Relaxed structures: amorphous Hf54Mg38Sr8 oxynitride with 6% N

A learned potential made each cell by melting and quenching, and DFT then relaxed it at 0 K.

A cell of the glass, with its volume free (Hf22Mg15N4O56Sr3), relaxed in r2SCAN+rVV10:
100
Lattice="10.738 0 0 0 10.738 0 0 0 10.738" pbc="T T T"
O 8.931 2.412 0.003
O 1.083 3.142 0.302
Sr 10.56 6.786 0.299
O 2.39 6.361 0.424
Mg 5.89 2.593 0.499
Sr 4.862 5.38 0.532
Hf 4.5 9.675 0.556
Hf 7.489 8.37 1.045
Mg 2.709 2.158 1.1
Mg 7.704 0.639 1.219
O 9.566 4.7 1.352
O 9.435 8.672 1.519
Hf 10.475 2.797 1.617
O 6.898 4.183 1.641
O 1.593 8.957 1.627
O 4.428 7.945 1.657
Hf 10.685 10.328 1.715
O 6.617 9.873 2.028
O 6.495 1.767 2.214
O 9.315 1.037 2.328
Hf 2.483 7.1 2.344
O 3.952 10.693 2.273
N 1.337 1.127 2.371
Mg 8.079 5.505 2.408
O 7.166 7.158 2.555
O 3.314 3.037 2.906
O 3.935 5.76 2.96
O 0.798 6.43 3.195
Mg 5.547 0.422 3.274
O 0.46 3.548 3.331
Mg 5.35 7.19 3.293
Hf 2.331 10.107 3.311
Hf 7.155 3.1 3.563
O 0.25 9.985 3.756
O 8.682 4.542 4.001
Sr 9.828 7.991 4.003
O 2.787 8.276 4.031
Hf 1.741 2.253 4.1
Hf 4.227 4.2 4.267
O 6.223 4.892 4.317
Mg 9.615 0.628 4.502
Mg 0.086 5.011 4.511
O 5.483 2.516 4.627
O 2.85 0.401 4.996
O 8.046 1.875 4.966
O 5.391 7.938 5.069
O 5.747 10.68 5.241
O 7.959 7.278 5.281
O 0.173 1.86 5.472
O 2.812 3.341 5.472
O 8.85 9.853 5.538
Mg 2.074 7.288 5.559
Hf 7.695 5.394 5.71
Hf 7.02 9.065 5.657
O 4.049 5.636 5.835
O 1.394 5.466 6.046
O 0.298 7.785 6.173
O 9.61 4.976 6.307
Hf 6.283 1.824 6.427
Mg 9.285 2.889 6.42
Hf 3.92 10.212 6.485
O 7.313 3.557 6.796
Hf 4.96 7.148 6.89
O 3.251 8.273 6.943
Mg 9.944 9.122 7.046
Mg 0.968 1.458 7.215
Hf 2.86 4.504 7.18
O 6.656 6.051 7.429
O 4.661 3.189 7.47
Hf 10.602 6.283 7.526
N 6.276 8.777 7.501
N 5.069 0.652 7.719
O 2.511 0.26 7.757
O 7.766 0.886 7.864
O 10.702 10.591 8.044
Mg 5.987 4.383 8.1
O 9.177 7.615 8.067
O 10.196 2.497 8.15
O 2.15 2.847 8.219
O 1.526 5.46 8.539
O 4.158 5.903 8.488
Mg 7.427 7.354 8.777
Hf 6.482 10.366 8.914
Hf 3.797 1.818 8.979
O 0.921 8.056 9.131
Hf 9.411 0.97 9.217
Mg 0.632 3.736 9.249
O 9.79 5.082 9.237
Hf 2.677 7.123 9.357
Hf 1.663 10.049 9.379
N 3.418 8.93 9.747
O 6.553 3.891 9.812
O 6.167 8.695 10.238
O 8.149 10.407 10.256
O 2.831 0.665 10.411
O 5.56 0.682 10.427
O 0.135 0.197 10.54
Hf 8.338 4.439 10.462
O 4.09 3.047 10.609
O 7.841 6.535 10.641

A cell of the glass, with its volume free (Hf22Mg16N4O57Sr3), relaxed in r2SCAN+rVV10:
102
Lattice="10.8412 0 0 0 10.8412 0 0 0 10.8412" pbc="T T T"
O 0.569 5.498 0.09
N 9.771 7.581 0.247
O 3.046 2.486 0.301
Mg 0.154 9.462 0.271
Hf 7.387 4.06 0.416
Hf 5.008 1.822 0.514
O 6.572 0.514 0.801
O 4.373 7.73 0.84
Hf 5.413 9.455 0.853
O 8.761 2.219 1.138
Hf 7.946 7.409 1.12
O 0.673 3.112 1.223
O 1.505 8.23 1.219
O 5.565 3.983 1.44
Mg 4.42 5.741 1.37
Hf 0.229 6.783 1.645
Hf 8.382 0.194 1.661
O 1.709 0.498 1.724
O 7.453 9.204 2.113
O 8.278 4.581 2.169
O 4.314 1.696 2.431
Hf 2.187 2.367 2.445
O 10.118 10.022 2.361
Hf 9.907 3.305 2.597
Mg 2.959 8.257 2.589
O 2.971 4.279 2.71
O 6.788 6.609 2.699
O 4.844 9.439 2.792
O 10.769 5.06 2.889
O 9.549 7.371 3.085
Mg 4.753 3.463 3.172
O 4.108 6.713 3.346
O 8.186 0.804 3.532
O 0.337 1.97 3.472
Hf 0.74 10.821 3.454
O 1.496 6.966 3.605
Mg 4.012 0.116 3.688
Mg 8.93 9.206 3.811
O 2.352 9.713 3.828
Hf 5.823 7.947 3.948
Hf 7.486 5.172 3.998
O 6.297 3.6 4.225
O 2.661 1.503 4.391
O 8.884 3.336 4.423
Hf 2.836 5.509 4.392
Hf 10.595 6.327 4.563
Hf 7.321 1.971 4.918
O 7.451 8.708 4.967
O 5.372 1.021 5.097
O 10.489 10.166 5.096
O 3.908 3.903 5.169
O 1.015 4.892 5.379
O 8.826 5.765 5.415
N 6.078 6.283 5.392
O 4.688 8.847 5.455
Hf 3.885 2.028 6.004
Sr 2.065 8.909 5.99
O 7.777 0.441 6.247
O 0.211 7.368 6.209
O 2.967 6.467 6.306
Mg 6.175 10.039 6.251
Mg 9.335 3.782 6.443
Mg 5.712 4.434 6.352
Mg 7.769 7.247 6.375
Hf 9.706 0.395 6.613
O 7.39 3.21 6.617
O 10.557 2.145 6.735
Hf 4.848 7.289 6.862
O 2.707 0.984 7.334
Hf 1.194 5.603 7.317
O 4.821 3.047 7.489
O 6.467 8.348 7.548
Mg 1.294 2.324 7.791
O 10.287 4.801 7.848
O 5.495 0.253 7.901
Mg 10.299 8.091 7.85
O 3.662 8.618 8.027
O 9.954 9.92 7.98
Mg 6.568 2.104 8.117
O 5.367 5.83 8.187
O 8.674 7.069 8.222
O 2.145 4.094 8.362
Hf 3.681 10.492 8.637
O 8.448 1.497 8.686
O 0.698 6.925 8.739
Mg 4.523 4.283 9.048
Sr 7.718 10.055 9.021
Mg 6.782 7.023 9.092
O 0.831 2.083 9.643
Hf 9.643 5.87 9.626
O 1.783 10.015 9.627
O 6.04 2.959 9.944
Sr 2.636 7.566 10.018
Hf 9.709 1.935 10.086
O 9.195 3.907 10.142
Hf 1.766 3.946 10.46
O 3.413 5.121 10.544
N 4.24 0.001 10.595
N 7.573 5.896 10.565
O 6.798 8.473 10.555
Mg 2.106 0.735 10.721
O 9.548 0.003 10.784

A cell of the glass, with its volume free (Hf22Mg15N4O57Sr4), relaxed in r2SCAN+rVV10:
102
Lattice="10.946 0 0 0 10.946 0 0 0 10.946" pbc="T T T"
O 4.607 9.312 0.147
O 5.58 6.599 0.214
Hf 8.792 1.044 0.372
Mg 9.101 4.377 0.415
Hf 8.965 8.193 0.442
O 5.474 3.815 0.531
O 1.408 3.83 0.596
Hf 1.1 8.837 0.951
O 7.255 9.024 0.971
O 9.62 10.09 1.009
O 4.22 1.125 1.258
O 8.448 6.277 1.31
Hf 6.594 5.258 1.448
Hf 4.122 7.653 1.403
Mg 6.095 2.222 1.48
Mg 5.698 10.242 1.569
O 7.115 0.616 1.719
O 7.727 3.498 1.734
O 10.519 7.789 1.906
O 10.009 4.33 2.211
O 1.141 10.261 2.33
O 9.448 1.372 2.403
O 1.691 1.744 2.449
O 3.912 5.884 2.392
Hf 1.041 3.679 2.549
O 2.434 8.146 2.48
Mg 8.41 10.403 2.594
O 5.054 8.754 2.809
Hf 9.892 6.228 2.859
Hf 3.59 1.695 3.208
Hf 0.171 0.693 3.378
O 5.324 2.738 3.386
Hf 8.791 3.029 3.432
O 2.865 3.695 3.428
N 6.446 5.5 3.431
O 0.739 5.573 3.574
Mg 2.299 6.656 3.716
Mg 2.304 9.612 3.789
Hf 4.578 4.69 3.991
O 3.915 10.822 3.987
O 10.796 2.711 4.086
O 7.29 9.907 4.067
O 9.812 10.255 4.223
O 9.058 6.753 4.558
O 7.706 1.886 4.689
Hf 5.449 9.401 4.661
Mg 8.294 8.467 4.851
O 1.278 0.055 4.963
O 1.4 8.195 5.14
O 8.743 4.274 5.202
Hf 7.21 5.76 5.339
O 3.322 5.909 5.27
Mg 8.254 0.096 5.388
O 6.508 7.727 5.383
O 3.917 2.302 5.592
Hf 5.962 2.169 5.72
O 5.712 4.386 5.731
Hf 0.109 9.584 5.929
Sr 10.907 5.276 5.99
O 5.973 0.103 6.074
O 4.105 9.085 6.18
Mg 2.92 7.585 6.315
O 9.158 9.092 6.433
Sr 2.947 0.381 6.643
Mg 8.865 2.839 6.651
O 9.185 0.933 6.844
Sr 3.524 4.183 7.207
N 6.873 2.499 7.537
O 7.615 6.17 7.466
Mg 5.418 9.687 7.562
O 0.958 10.132 7.572
O 10.149 3.707 7.919
O 10.352 6.742 7.855
Mg 8.722 7.988 7.914
O 2.279 7.555 8.13
Hf 7.909 0.691 8.397
O 7.089 9.855 8.476
Mg 9.1 5.26 8.638
O 1.739 4.828 8.835
O 5.047 4.931 8.777
O 5.154 8.003 8.78
O 3.984 10.616 8.788
Hf 6.345 6.334 9.112
Hf 0.799 6.674 9.316
Mg 0.43 10.851 9.266
O 4.184 2.443 9.384
Hf 6.158 3.128 9.426
O 1.541 1.651 9.491
Hf 3.288 8.708 9.464
O 9.494 0.25 9.563
Hf 0.433 3.41 9.676
O 7.958 7.637 9.699
O 7.55 4.757 9.936
Mg 6.399 9.013 10.138
N 7.144 1.544 10.176
O 10.416 5.308 10.182
Hf 3.32 0.908 10.28
O 10.776 8.266 10.261
O 1.947 10.132 10.45
O 9.883 2.669 10.807
Sr 3.448 4.821 10.786
N 2.463 7.411 10.873

A cell of the glass, with its volume free (Hf21Mg15N2O57Sr3), relaxed in r2SCAN+rVV10:
98
Lattice="10.6918 0 0 0 10.6918 0 0 0 10.6918" pbc="T T T"
Mg 1.271 4.988 0.232
O 8.91 8.304 0.159
Mg 6.48 4.379 0.487
Hf 4.101 6.259 0.529
O 9.191 0.019 0.591
Mg 2.508 1.802 0.694
Hf 8.252 1.762 0.66
Mg 2.762 9.32 0.697
O 0.869 9.147 0.954
O 8.049 5.467 1.093
Mg 5.257 1.239 1.196
O 6.556 8.075 1.216
O 0.027 5.882 1.356
O 3.788 7.919 1.531
Mg 7.926 9.448 1.476
O 3.47 0.223 1.633
O 2.747 5.116 1.582
O 6.652 2.86 1.698
O 5.471 5.464 1.849
O 1.598 2.236 2.422
O 6.366 10.68 2.423
O 4.142 2.548 2.516
Sr 0.071 0.13 2.593
O 8.839 1.659 2.641
Sr 9.502 4.078 2.573
Hf 7.053 6.615 2.561
Mg 5.122 8.997 2.601
Mg 0.4 6.701 3.043
Hf 2.536 3.886 3.193
O 8.752 9.544 3.307
Hf 5.75 3.427 3.506
Hf 3.119 0.856 3.597
O 8.976 6.577 3.593
Hf 7.682 0.453 3.903
O 7.029 4.943 3.906
O 6.001 7.673 3.923
O 1.142 5.159 4.045
O 0.787 8.142 4.237
O 4.001 9.767 4.154
O 4.16 4.359 4.437
O 1.508 0.113 4.468
Mg 9.496 8.286 4.605
O 6.991 2.341 4.684
O 4.386 1.542 5.047
O 1.962 2.918 5.012
O 9.47 4.008 4.981
Sr 3.954 6.743 5.046
O 9.132 0.839 5.425
Hf 8.1 5.629 5.483
O 6.841 10.149 5.61
Mg 6.529 8.095 5.842
Hf 1.373 9.268 5.77
Hf 0.668 4.202 5.87
O 8.334 7.534 5.954
Hf 4.792 10.394 5.977
Hf 8.491 2.604 6.114
Mg 3.592 3.009 6.134
O 6.174 6.112 6.406
O 10.198 9.249 6.411
O 4.827 8.499 6.592
O 10.429 5.936 6.71
O 2.796 10.351 6.836
O 2.24 7.674 6.946
O 7.786 4.286 7.029
O 2.215 4.752 7.225
Hf 8.66 10.417 7.195
O 10.25 3.018 7.33
O 7.637 1.495 7.621
O 4.876 3.509 7.664
Mg 9.094 7.507 7.735
O 5.001 0.556 7.817
O 2.326 2.235 7.921
Hf 1.163 6.392 8.112
Mg 3.913 8.062 8.224
Hf 6.246 5.353 8.306
O 7.846 9.033 8.294
O 10.068 0.307 8.546
Hf 3.117 0.439 8.671
Hf 6.019 2.003 8.807
Mg 8.943 4.179 8.787
Hf 3.245 3.851 8.965
N 7.983 6.204 9.017
O 10.674 7.86 8.984
Hf 0.338 2.113 9.088
O 5.245 7.02 9.291
O 7.072 3.623 9.441
O 10.645 5.237 9.388
O 3.295 9.34 9.517
O 2.588 5.925 9.63
Mg 6.968 7.975 9.794
O 1.446 0.601 10.038
O 4.117 1.913 9.956
O 4.837 4.625 10.03
Hf 10.438 9.583 10.134
O 1.782 3.263 10.244
O 6.622 0.955 10.401
N 9.621 2.807 10.354
Hf 9.391 6.404 10.574

A cell of the glass, with its volume free (Hf22Mg16N4O57Sr3), relaxed in r2SCAN+rVV10:
102
Lattice="10.8994 0 0 0 10.8994 0 0 0 10.8994" pbc="T T T"
O 9.359 0.531 0.182
O 0.818 3.196 0.179
Sr 10.442 5.288 0.266
O 5.845 8.077 0.269
O 4.309 5.638 0.408
Hf 7.471 6.895 0.546
Mg 2.465 4.524 0.63
O 0.324 9.343 0.645
Hf 5.015 1.593 0.866
O 2.994 8.826 0.941
Mg 10.694 1.826 1.091
O 6.223 10.88 1.306
O 7.311 5.035 1.422
N 8.286 9.125 1.356
O 3.643 3.278 1.647
O 1.471 5.931 1.635
Hf 5.364 4.506 1.69
O 3.404 0.769 1.802
Mg 1.249 7.986 1.783
Mg 6.297 8.971 1.917
Hf 8.21 0.297 1.982
O 10.244 7.194 2.15
O 9.128 2.02 2.337
O 6.133 2.639 2.348
Mg 8.145 3.692 2.614
O 9.974 4.488 2.577
O 7.278 7.263 2.677
Hf 3.5 9.841 2.709
O 0.823 1.591 2.769
Hf 2.688 2.351 3.228
Hf 9.019 8.322 3.249
O 4.999 5.544 3.386
Hf 0.341 5.77 3.413
O 5.097 8.688 3.407
O 9.598 10.301 3.37
N 1.762 9.397 3.536
O 1.662 4.053 3.709
O 7.203 0.442 3.835
Mg 10.49 3.046 3.82
O 4.477 0.225 4.136
Hf 0.505 0.069 4.159
Mg 5.594 1.927 4.195
O 2.026 6.672 4.295
Hf 6.079 6.975 4.363
O 8.228 3.319 4.536
O 10.325 7.393 4.627
N 3.956 3.148 4.687
Mg 6.039 10.008 4.669
Hf 3.336 5.194 4.797
O 7.498 8.56 4.964
O 2.11 1.179 5.085
Hf 8.367 1.373 5.217
O 10.364 1.609 5.173
O 7.357 5.778 5.278
O 10.527 4.772 5.357
Hf 1.381 8.247 5.473
O 4.552 6.787 5.716
O 0.266 9.87 5.829
O 6.542 2.082 5.917
Mg 9.219 6.396 5.891
Mg 3.674 10.836 5.866
Hf 7.346 4.011 6.305
Hf 2.794 2.642 6.39
O 3.004 9.103 6.371
N 2.62 4.682 6.617
O 5.604 9.795 6.617
O 8.347 0.031 6.711
O 8.83 2.648 7.141
Hf 10.43 3.952 7.142
O 1.184 7.133 7.116
Hf 7.644 9.101 7.123
O 3.905 1.299 7.319
O 8.702 5.118 7.41
O 9.088 7.744 7.352
Hf 4.517 8.097 7.375
Sr 10.657 0.431 7.597
O 0.998 2.558 7.635
O 5.95 3.966 7.786
O 6.42 7.631 7.801
Sr 6.646 1.477 8.216
Hf 2.14 5.716 8.298
Mg 7.897 6.518 8.506
Mg 10.702 7.45 8.493
O 4.063 6.48 8.647
O 0.17 5.169 8.664
Mg 3.686 0.186 8.845
O 10.832 9.359 9.012
O 3.974 9.149 9.168
O 7.702 9.803 9.166
Hf 5.076 4.752 9.391
Mg 1.705 2.499 9.525
O 2.951 4.13 9.497
O 1.916 0.442 9.556
O 1.707 7.332 9.765
O 6.732 5.812 9.886
O 5.136 0.673 9.968
Hf 1.682 9.359 10.127
Mg 5.929 9.755 10.132
O 9.042 7.253 10.153
Hf 9.37 9.48 10.527
Mg 3.956 7.484 10.593
O 5.556 3.281 10.705

A cell of the glass, with its volume free (Hf22Mg15N4O56Sr3), relaxed in r2SCAN+rVV10:
100
Lattice="10.7812 0 0 0 10.7812 0 0 0 10.7812" pbc="T T T"
Hf 0.928 8.895 0.047
N 1.017 6.944 0.208
Hf 7.483 0.717 0.836
Mg 2.491 0.879 0.839
O 7.781 3.381 0.92
Sr 4.692 3.869 0.931
Hf 9.943 2.909 1.012
O 6.454 7.136 1.023
Hf 4.433 7.888 1.118
O 2.741 9.385 1.084
O 1.038 2.298 1.306
O 10.412 4.958 1.324
Hf 8.238 8.175 1.336
O 10.175 9.353 1.394
Hf 1.759 5.58 1.558
O 3.66 6.259 1.804
O 8.943 1.425 2.184
O 7.76 9.883 2.311
O 3.571 1.025 2.399
O 6.284 1.437 2.377
O 2.616 3.899 2.623
O 5.156 8.823 2.762
O 8.924 7.266 2.902
Hf 7.494 3.058 2.998
Hf 9.678 10.477 3.007
O 5.529 3.741 3.142
Mg 3.608 9.97 3.147
O 7.912 4.942 3.244
O 0.946 6.362 3.188
O 0.677 0.578 3.29
O 10.098 3.361 3.259
Hf 1.227 2.59 3.469
Hf 9.799 5.498 3.481
Hf 4.647 1.939 3.767
Sr 6.205 6.472 3.792
Mg 6.609 9.734 3.895
Mg 3.434 4.674 4.296
Mg 1.205 7.905 4.28
O 10.544 9.206 4.388
O 5.255 0.183 4.63
O 2.66 1.546 4.628
O 3.916 6.461 4.636
O 8.406 0.016 4.719
N 2.748 9.372 4.974
O 7.491 2.666 5.058
O 1.678 4.11 5.086
O 7.365 8.299 5.207
Hf 1.189 10.743 5.272
O 9.844 5.105 5.435
O 0.287 1.882 5.587
N 4.358 3.265 5.563
Mg 9.478 3.18 5.736
Hf 9.062 9.222 5.864
O 6.521 5.443 6.099
O 1.261 7.192 6.091
Hf 3.28 7.414 6.139
Mg 7.503 1.01 6.286
Hf 4.269 10.52 6.332
Hf 2.397 2.712 6.361
Hf 6.164 3.59 6.462
Mg 0.665 5.314 6.618
Mg 7.343 7.01 6.785
O 4.769 8.666 6.774
O 0.121 9.929 6.782
O 2.474 0.604 6.931
O 5.671 1.235 7.035
O 9.147 7.798 7.316
O 8.231 10.344 7.448
O 8.333 2.595 7.513
O 0.992 3.378 7.737
O 3.305 6.131 7.658
Mg 0.386 8.106 7.739
O 3.341 2.906 8.193
Sr 10.235 1.038 8.267
O 0.432 6.162 8.458
N 5.862 3.695 8.638
Mg 4.108 4.699 8.558
O 6.78 7.723 8.555
Mg 2.355 10.446 8.645
O 4.317 10.479 8.644
Mg 5.024 8.584 8.7
Hf 4.861 1.687 8.945
O 1.952 8.619 8.945
Hf 8.407 8.967 8.949
Mg 2.381 6.69 9.344
Hf 7.735 3.143 9.408
O 10.297 9.391 9.391
O 8.286 5.052 9.482
Hf 1.785 2.967 9.615
O 1.421 0.887 9.8
O 10.592 3.637 9.972
Mg 6.981 6.427 9.987
O 4.334 7.339 9.993
Hf 10.183 5.721 10.056
O 6.385 1.595 10.187
O 2.667 4.721 10.287
O 8.974 1.564 10.362
O 8.861 7.336 10.379
O 3.604 2.092 10.52
O 7.457 9.718 10.58
